Relaxed surfaces of MoW4 (R-3m)

Miller indices refer to the conventional cell with roughly a = 4.5 Å, c = 13.7 Å. A slab's termination, or an adsorbate's site, needn't be the most stable one. Unless it was free, the lattice is the bulk crystal's, which may come from another functional.

A (01-15) slab (6 Mo and 24 W atoms), relaxed in r2SCAN:
30
Lattice="4.4772 0 0 2.2386 7.9127 0 0 0 25.9302" pbc="T T F"
Mo 2.239 1.577 7.426
W 4.477 6.317 7.447
W 4.477 3.167 7.454
W 2.239 4.747 7.455
W 2.239 7.9 7.462
W 4.477 1.575 9.603
W 2.239 3.158 9.596
W 4.477 4.744 9.604
Mo 2.239 6.322 9.603
W 4.477 7.906 9.598
W 2.239 1.577 11.846
Mo 4.477 3.158 11.845
W 2.239 4.738 11.847
W 4.477 6.325 11.848
W 2.239 7.906 11.848
W 4.477 1.574 14.084
W 2.239 3.157 14.082
W 4.477 4.739 14.082
W 2.239 6.325 14.083
Mo 4.477 7.906 14.085
W 2.239 1.576 16.327
W 4.477 3.158 16.332
Mo 2.239 4.741 16.327
W 4.477 6.319 16.326
W 2.239 7.906 16.334
Mo 4.477 1.574 18.504
W 2.239 3.163 18.469
W 4.477 4.747 18.483
W 2.239 6.316 18.476
W 4.477 7.896 18.476

A (11-20) slab (6 Mo and 24 W atoms), relaxed in r2SCAN:
30
Lattice="5.247 0 0 1.4267 6.7484 0 0 0 25.9331" pbc="T T F"
Mo 0 0 7.437
W 2.38 1.352 7.45
W 4.763 2.707 7.455
W 1.91 4.041 7.455
W 4.294 5.397 7.45
W 3.816 0.676 9.597
W 0.954 2.023 9.602
Mo 3.337 3.374 9.604
W 5.719 4.725 9.602
W 2.858 6.073 9.597
Mo 0 0 11.844
W 2.384 1.349 11.848
W 4.767 2.699 11.849
W 1.906 4.05 11.849
W 4.29 5.399 11.848
W 3.817 0.675 14.084
W 0.953 2.025 14.085
Mo 3.337 3.374 14.089
W 5.721 4.724 14.085
W 2.857 6.073 14.084
Mo 0 0 16.329
W 2.382 1.351 16.331
W 4.768 2.698 16.336
W 1.905 4.05 16.336
W 4.291 5.398 16.331
W 3.821 0.667 18.478
W 0.957 2.022 18.483
Mo 3.337 3.374 18.496
W 5.716 4.726 18.483
W 2.853 6.081 18.478

A (12-35) slab (8 Mo and 32 W atoms), relaxed in r2SCAN:
40
Lattice="5.247 0 0 1.9102 11.6906 0 0 0 23.7873" pbc="T T F"
W 2.328 3.836 7.544
Mo 5.209 8.521 7.534
W 0.922 1.495 7.552
W 3.762 6.154 7.573
W 6.644 10.859 7.56
Mo 3.324 1.149 8.641
W 4.751 3.485 8.643
W 2.362 8.17 8.649
W 3.808 10.498 8.647
W 6.185 5.824 8.652
W 4.783 7.823 9.945
W 0.494 0.807 9.954
W 1.923 3.148 9.954
Mo 3.35 5.489 9.95
W 6.216 10.16 9.956
W 2.864 0.399 11.222
W 4.295 2.737 11.22
W 5.722 5.076 11.222
W 1.911 7.416 11.215
Mo 3.342 9.748 11.22
Mo 1.421 2.334 12.568
W 2.852 4.666 12.572
W 4.289 7.006 12.565
W 5.716 9.344 12.567
W 7.147 11.683 12.566
W 3.795 1.922 13.832
W 5.228 4.259 13.843
Mo 1.413 6.593 13.837
W 2.841 8.934 13.833
W 4.27 11.275 13.833
W 0.956 1.583 15.14
W 2.402 3.911 15.139
W 3.826 6.258 15.135
W 5.26 8.597 15.145
Mo 6.686 10.932 15.147
W 3.366 1.223 16.227
W 1.001 5.928 16.215
W 2.436 8.245 16.243
W 3.841 10.587 16.236
Mo 4.801 3.561 16.253

A (1 0 -1 10) slab (8 Mo and 32 W atoms), relaxed in r2SCAN:
40
Lattice="4.4772 0 0 0 13.7075 0 0 0 23.7844" pbc="T T F"
Mo 0 5.417 7.532
W 0 10.896 7.541
W 0 2.654 7.562
W 0 8.157 7.569
W 0 13.623 7.564
W 2.239 0.893 8.646
W 2.239 6.371 8.644
Mo 2.239 9.113 8.642
W 2.239 11.851 8.642
W 2.239 3.632 8.659
W 0 4.604 9.945
W 0 10.091 9.949
W 0 1.857 9.956
W 0 7.339 9.956
Mo 0 12.827 9.952
W 2.239 0.008 11.22
Mo 2.239 2.75 11.219
W 2.239 5.488 11.223
W 2.239 8.235 11.215
W 2.239 10.976 11.219
W 0 0.901 12.569
W 0 3.647 12.561
Mo 0 6.385 12.565
W 0 9.127 12.565
W 0 11.867 12.566
W 2.239 1.797 13.829
W 2.239 4.532 13.84
W 2.239 7.278 13.828
Mo 2.239 10.016 13.832
W 2.239 12.751 13.835
Mo 0 0.022 15.142
W 0 2.764 15.14
W 0 5.503 15.125
W 0 8.242 15.138
W 0 10.992 15.142
W 2.239 0.978 16.215
W 2.239 6.481 16.223
W 2.239 9.22 16.221
W 2.239 11.947 16.244
Mo 2.239 3.719 16.253

A (21-31) slab (16 Mo and 64 W atoms), relaxed in r2SCAN:
80
Lattice="5.247 0 0 -0.967 20.7345 0 0 0 26.3976" pbc="T T F"
Mo 4.274 20.593 7.544
W 1.977 19.386 7.821
W 2.375 8.913 7.853
W 0.061 7.71 8.103
W -0.46 18.105 8.068
W 2.881 6.441 8.339
W 2.387 16.82 8.335
W 0.494 5.139 8.61
W -0.017 15.481 8.615
Mo 3.334 3.785 8.876
Mo 2.848 14.164 8.884
W 0.956 2.497 9.152
W 0.468 12.856 9.181
W 3.814 1.144 9.364
W 3.329 11.546 9.439
W 0.944 10.202 9.671
W 0.467 20.576 9.673
W 3.809 8.885 9.98
W 3.322 19.229 10.036
Mo 1.418 7.541 10.323
Mo 0.947 17.92 10.312
W 4.293 6.236 10.59
W 3.811 16.591 10.591
W 1.907 4.914 10.865
W 1.425 15.282 10.859
W 4.761 3.59 11.123
W 4.281 13.96 11.146
W 2.366 2.273 11.423
W 1.887 12.642 11.426
Mo -0.02 0.961 11.73
Mo -0.506 11.323 11.723
W 2.354 10.008 12.022
W 1.885 20.386 12.042
W -0.019 8.699 12.34
W -0.49 19.064 12.335
W 2.852 7.385 12.635
W 2.369 17.736 12.648
W 0.471 6.058 12.923
W -0.017 16.429 12.925
Mo 3.343 4.747 13.197
Mo 2.847 15.11 13.201
W 0.96 3.428 13.472
W 0.473 13.799 13.474
W 3.821 2.121 13.75
W 3.338 12.472 13.762
W 1.433 0.793 14.062
W 0.962 11.158 14.057
W 3.836 9.849 14.376
W 3.338 20.205 14.355
Mo 1.449 8.533 14.675
Mo 0.963 18.896 14.668
W 4.303 7.215 14.972
W 3.824 17.584 14.974
W 1.909 5.897 15.251
W 1.429 16.267 15.274
W 4.765 4.575 15.539
W 4.284 14.942 15.533
W 2.379 3.266 15.806
W 1.897 13.621 15.808
Mo -0.004 1.937 16.085
Mo -0.475 12.316 16.074
W 2.868 0.628 16.362
W 2.381 10.971 16.418
W -0.001 9.654 16.727
W -0.491 20.015 16.724
W 2.861 8.311 16.959
W 2.377 18.713 17.033
W 0.475 7.001 17.216
W -0.013 17.36 17.246
Mo 3.342 5.692 17.514
Mo 2.856 16.072 17.521
W 0.961 4.376 17.782
W 0.449 14.717 17.787
W 3.803 3.037 18.063
W 3.31 13.416 18.058
W 1.403 1.751 18.33
W 0.882 12.146 18.295
W 3.816 10.944 18.544
W 4.213 0.471 18.577
Mo 0.949 19.999 18.853

A (10-11) slab (4 Mo and 16 W atoms), relaxed in r2SCAN with the first 8 atoms held:
20
Lattice="4.4772 0 0 -2.2386 4.7455 0 0 0 28.9175" pbc="T T F"
W 0 3.167 11.847
W 0 0.53 12.593
W 2.239 2.638 13.34
W 2.239 0.001 14.086
Mo 0 2.112 14.832
W 2.239 4.223 15.577
W 2.239 1.586 16.324
W 0 3.694 17.07
Mo 2.239 4.691 7.548
W 2.239 2.218 8.226
W 0 4.227 8.834
W 0 1.584 9.562
W 2.239 3.663 10.38
Mo 2.239 1.039 11.108
W 0 1.075 17.808
Mo 2.239 3.199 18.538
W 2.239 0.536 19.353
W 0 2.632 20.089
W 2.239 4.647 20.697
W 2.239 2.149 21.365

A (10-10) slab (8 Mo and 32 W atoms), relaxed in r2SCAN:
40
Lattice="4.4772 0 0 0 13.6983 0 0 0 23.7872" pbc="T T F"
Mo 0 0.059 7.537
W 0 11.033 7.545
W 0 2.811 7.56
W 0 5.555 7.562
W 0 8.308 7.561
Mo 2.239 4.59 8.647
W 2.239 7.326 8.641
W 2.239 10.069 8.644
W 2.239 12.802 8.644
W 2.239 1.854 8.657
W 0 0.876 9.947
Mo 0 9.098 9.949
W 0 3.617 9.954
W 0 6.36 9.957
W 0 11.838 9.953
W 2.239 2.73 11.224
W 2.239 5.47 11.22
W 2.239 8.21 11.217
W 2.239 10.947 11.222
Mo 2.239 13.689 11.218
W 0 1.837 12.564
Mo 0 4.576 12.569
W 0 7.318 12.565
W 0 10.055 12.57
W 0 12.794 12.567
W 2.239 0.949 13.833
W 2.239 3.69 13.841
W 2.239 6.426 13.834
Mo 2.239 9.166 13.838
W 2.239 11.904 13.83
W 0 2.712 15.13
W 0 5.463 15.143
W 0 8.195 15.143
W 0 10.938 15.147
Mo 0 13.675 15.14
W 2.239 1.755 16.227
W 2.239 7.231 16.243
W 2.239 9.956 16.226
W 2.239 12.709 16.225
Mo 2.239 4.508 16.251

A (11-26) slab (7 Mo and 28 W atoms), relaxed in r2SCAN with the first 13 atoms held:
35
Lattice="6.8976 0 0 -2.9062 7.1896 0 0 0 25.6104" pbc="T T F"
W -1.094 3.74 10.885
W 3.627 1.466 11.205
W -1.456 6.382 11.527
W 3.264 4.108 11.847
Mo 1.085 1.833 12.165
W 2.898 6.748 12.484
W 0.72 4.473 12.804
W 5.442 2.2 13.125
W 0.358 7.115 13.445
Mo -1.821 4.84 13.764
W 2.898 2.565 14.082
W 0.72 0.291 14.402
W 2.535 5.207 14.723
Mo 6.859 0.028 7.557
W 1.704 4.969 7.857
W -0.363 2.56 8.158
W 4.384 0.278 8.406
W -0.671 5.251 8.68
Mo 4.036 2.972 9.004
W 1.799 0.713 9.273
W 3.637 5.632 9.566
W 1.464 3.362 9.904
W 6.168 1.087 10.277
Mo 1.079 6.02 10.592
W 0.361 2.929 15.022
Mo 5.08 0.667 15.336
W -0.021 5.594 15.702
W 4.702 3.313 16.035
W 2.541 1.044 16.338
W 4.31 5.977 16.592
Mo 2.105 3.706 16.961
W -0.038 1.462 17.209
W 1.803 6.4 17.455
W -0.268 3.971 17.747
W 4.393 1.746 18.038

A (21-34) slab (8 Mo and 32 W atoms), relaxed in r2SCAN:
40
Lattice="5.247 0 0 -1.4267 11.2127 0 0 0 25.25" pbc="T T F"
W 0.453 8.792 7.584
W 0.858 0.509 7.823
Mo -0.089 3.573 8.074
W 4.326 6.661 8.31
W 3.382 9.612 8.474
W 3.875 1.395 8.727
W 2.938 4.383 9.027
Mo 1.924 7.391 9.225
W 0.953 10.392 9.515
W 1.436 2.203 9.759
W 0.497 5.212 10.034
W -0.491 8.2 10.35
Mo 3.803 11.205 10.629
W 4.283 2.998 10.889
W 3.336 5.992 11.144
W 2.376 9.004 11.415
W 2.852 0.812 11.682
Mo 1.895 3.807 11.951
W 0.954 6.817 12.227
W 0.001 9.829 12.499
W 0.483 1.627 12.751
W -0.471 4.638 13.023
Mo 3.836 7.649 13.3
W 2.878 10.644 13.568
W 3.354 2.451 13.835
W 2.394 5.464 14.106
W 1.448 8.457 14.361
Mo 1.928 0.25 14.621
W 0.975 3.256 14.9
W -0.013 6.243 15.216
W -0.953 9.253 15.491
W 4.777 1.064 15.735
Mo 3.807 4.065 16.025
W 2.793 7.073 16.223
W 1.855 10.06 16.523
W 2.349 1.844 16.776
W 1.404 4.795 16.94
Mo 0.573 7.883 17.176
W -0.374 10.946 17.427
W 0.031 2.663 17.666

A (11-26) slab (14 Mo and 56 W atoms), relaxed in r2SCAN:
70
Lattice="7.7548 0 0 -2.5849 12.7898 0 0 0 25.9289" pbc="T T F"
Mo 0.047 0.054 7.571
W 6.578 2.926 7.871
W 1.332 9.338 7.874
W 5.284 5.787 8.19
W -0.049 12.18 8.157
W 1.241 2.218 8.423
W 3.796 8.655 8.474
W -0.044 5.075 8.696
W 2.529 11.464 8.684
Mo 3.85 1.533 8.972
Mo -1.342 7.917 8.988
W 2.555 4.43 9.336
W 5.157 10.851 9.262
W 6.462 0.915 9.576
W 1.291 7.325 9.582
W 5.174 3.789 9.89
W 0 10.173 9.907
W 3.858 6.652 10.223
W 1.302 0.272 10.281
Mo 0.007 3.142 10.6
Mo 2.61 9.535 10.585
W 6.482 6.009 10.905
W 1.305 12.402 10.879
W 2.603 2.498 11.19
W 5.191 8.872 11.2
W 1.312 5.353 11.511
W 3.899 11.749 11.528
W 0.027 8.223 11.844
W 5.181 1.835 11.863
Mo 3.904 4.706 12.179
Mo -1.29 11.089 12.171
W -0.002 1.177 12.491
W 2.597 7.572 12.48
W 6.463 4.051 12.803
W 1.292 10.444 12.813
W 2.584 0.526 13.126
W 5.171 6.922 13.116
W 1.295 3.399 13.438
W 3.865 9.794 13.448
Mo 2.559 12.66 13.75
Mo -0.003 6.277 13.758
W 3.866 2.741 14.066
W -1.319 9.143 14.085
W 2.563 5.617 14.401
W 5.15 12.013 14.418
W 6.444 2.078 14.739
W 1.271 8.495 14.729
W 5.158 4.964 15.049
W -0.019 11.357 15.024
Mo 1.285 1.434 15.329
Mo 3.853 7.831 15.343
W -0.01 4.304 15.648
W 2.604 10.714 15.706
W 3.874 0.787 16.039
W -1.292 7.193 16.022
W 5.172 10.041 16.346
W 2.586 3.661 16.353
W 6.492 0.146 16.593
W 1.305 6.515 16.667
Mo 0.05 9.449 16.941
Mo 5.198 3.044 16.956
W 3.933 5.902 17.244
W -1.248 12.291 17.233
W 0.052 2.359 17.506
W 2.667 8.711 17.455
W 1.178 11.579 17.739
W 6.511 5.186 17.772
W 2.469 1.65 18.058
W 5.131 8.028 18.055
Mo 1.245 4.522 18.358

A (21-31) slab (8 Mo and 32 W atoms), relaxed in r2SCAN with the first 16 atoms held:
40
Lattice="5.247 0 0 -0.4835 10.3672 0 0 0 26.1063" pbc="T T F"
W 1.906 4.921 10.867
W 4.767 3.602 11.159
W 2.383 2.284 11.45
Mo 0 0.967 11.742
W 2.381 10.017 12.033
W -0.004 8.699 12.324
W 2.857 7.38 12.616
W 0.472 6.062 12.908
Mo 3.337 4.745 13.199
W 0.954 3.428 13.49
W 3.817 2.11 13.782
W 1.431 0.791 14.073
W 3.809 9.84 14.365
Mo 1.427 8.523 14.656
W 4.291 7.206 14.947
W 1.906 5.888 15.239
Mo 4.75 10.234 7.546
W 2.457 9.034 7.814
W 0.026 7.753 8.059
W 2.879 6.467 8.328
W 0.472 5.113 8.617
Mo 3.339 3.795 8.887
W 0.967 2.513 9.173
W 3.825 1.156 9.378
W 0.959 10.222 9.68
W 3.812 8.869 10.029
Mo 1.432 7.561 10.297
W 4.297 6.23 10.579
W 4.76 4.576 15.53
W 2.375 3.251 15.811
Mo -0.002 1.94 16.078
W 2.853 0.59 16.421
W -0.013 9.645 16.729
W 2.846 8.301 16.936
W 0.469 6.997 17.206
Mo 3.335 5.697 17.509
W 0.931 4.347 17.781
W 3.792 3.048 18.052
W 1.356 1.773 18.297
W 4.292 0.568 18.547

A (10-11) slab (8 Mo and 32 W atoms), relaxed in r2SCAN:
40
Lattice="5.247 0 0 -1.4267 8.0986 0 0 0 29.6632" pbc="T T F"
Mo 0.002 0.061 7.558
W 2.929 1.079 8.254
W -0.501 5.157 8.302
W 0.494 2.199 8.887
W 2.467 6.321 8.908
W 3.337 3.382 9.568
W 0.014 7.412 9.575
W 0.942 4.506 10.316
W 4.28 0.455 10.37
Mo 1.884 1.581 11.107
Mo 3.79 5.64 11.132
W 4.759 2.717 11.848
W 1.427 6.737 11.868
W 2.384 3.82 12.58
W -0.947 7.876 12.596
W 3.344 0.901 13.346
W 0.001 4.947 13.34
W 0.953 2.023 14.091
W 2.863 6.077 14.102
Mo 3.821 3.15 14.827
Mo 0.483 7.195 14.836
W 4.778 0.224 15.572
W 1.441 4.269 15.562
W 2.387 1.346 16.317
W -0.944 5.399 16.324
W 0.003 2.469 17.068
W 1.92 6.526 17.084
W 2.877 3.608 17.795
W -0.455 7.629 17.815
Mo 0.514 4.706 18.531
Mo 3.847 0.666 18.556
W 1.45 1.793 19.293
W 3.361 5.839 19.347
W 4.29 2.933 20.088
W 0.967 6.964 20.095
W 5.236 0.048 20.777
W 1.837 4.025 20.755
W 2.801 1.168 21.41
W -0.442 5.189 21.361
Mo 0.481 2.187 22.105
